Relaxed structures from a DFT study of Ga on Si's site in TiSi2 (Fddd)

They can include metastable forms and reference structures, such as a clean host or a free molecule. Learned potentials proposed many of the starting structures, and made any amorphous part.

A periodic cell (GaSi63Ti32), relaxed in PBEsol:
96
Lattice="0 8.1787 -8.4994 0 -8.1787 -8.4994 -9.5211 8.1787 0" pbc="T T T"
Si -1.189 -0.723 -14.876
Ti -1.19 1.999 -14.876
Si -3.554 3.386 -14.869
Si -5.949 4.796 -14.876
Ti -8.33 6.13 -14.878
Si -8.33 8.886 -14.878
Si -2.382 -1.339 -12.752
Ti -0.001 -0.001 -12.753
Si -4.759 2.752 -12.751
Si -0.01 2.76 -12.759
Ti -7.139 4.087 -12.754
Si -9.52 5.423 -12.756
Si -7.143 6.844 -12.751
Ti -4.76 8.174 -12.751
Si -7.143 9.512 -12.753
Si -2.382 1.332 -12.747
Ti -2.397 4.078 -12.709
Si -4.76 5.42 -12.747
Si -1.193 -4.799 -10.636
Ti -1.187 -2.046 -10.632
Si -3.571 -0.71 -10.627
Si -5.95 0.71 -10.626
Si -1.19 0.706 -10.626
Ti -8.33 2.046 -10.628
Ti -3.57 2.046 -10.624
Si -5.95 3.378 -10.626
Si -1.186 3.38 -10.616
Si -8.325 4.799 -10.638
Si -3.575 4.799 -10.614
Ti -5.95 6.136 -10.626
Ti -1.191 6.132 -10.62
Si -8.335 7.469 -10.623
Si -3.565 7.469 -10.63
Si -5.95 8.886 -10.626
Ti -8.331 10.223 -10.628
Si -8.331 12.974 -10.626
Si -2.369 -5.419 -8.493
Si -2.39 -2.749 -8.519
Si -0.008 -1.358 -8.492
Si -4.763 -1.338 -8.507
Ti -7.139 -0.003 -8.502
Ti -2.382 0 -8.5
Si -9.518 1.331 -8.506
Si -4.761 1.335 -8.5
Si 0.001 1.33 -8.5
Si -7.141 2.752 -8.501
Si -2.38 2.752 -8.499
Ti -9.503 4.078 -8.543
Ti -4.761 4.086 -8.498
Si -7.14 5.42 -8.505
Si -2.38 5.423 -8.497
Si -4.757 6.844 -8.501
Ti -7.14 8.174 -8.501
Ti -2.378 8.177 -8.499
Si -4.757 9.512 -8.5
Si -7.14 10.929 -8.502
Ti -9.519 12.264 -8.498
Ti -4.762 12.262 -8.501
Si -7.139 13.6 -8.501
Si -9.518 15.018 -8.5
Ga -1.189 -3.403 -6.376
Ti -3.594 -2.032 -6.381
Si -5.953 -0.711 -6.377
Si -1.189 -0.696 -6.376
Si -3.57 0.71 -6.375
Ti -5.951 2.043 -6.377
Ti -1.189 2.044 -6.376
Si -8.346 3.386 -6.383
Si -3.571 3.376 -6.375
Si -5.951 4.796 -6.377
Si -1.189 4.794 -6.376
Ti -8.306 6.146 -6.372
Ti -3.57 6.13 -6.374
Si -5.946 7.467 -6.376
Si -8.33 8.888 -6.377
Si -3.57 8.886 -6.374
Ti -5.949 10.222 -6.376
Si -8.33 11.555 -6.377
Si -2.371 -1.358 -4.261
Si -2.38 1.33 -4.252
Si -4.76 2.751 -4.251
Si 0.001 2.752 -4.254
Ti -7.138 4.083 -4.252
Ti -2.381 4.086 -4.255
Si -4.76 5.421 -4.252
Ti -9.518 8.179 -4.252
Ti -4.761 8.176 -4.251
Si -7.139 9.513 -4.253
Si -9.51 5.43 -4.233
Si -7.137 6.84 -4.246
Si -1.189 0.706 -2.127
Ti -3.569 2.044 -2.125
Si -5.95 3.378 -2.127
Si -3.569 4.795 -2.127
Ti -5.95 6.133 -2.127
Si -8.329 7.469 -2.126
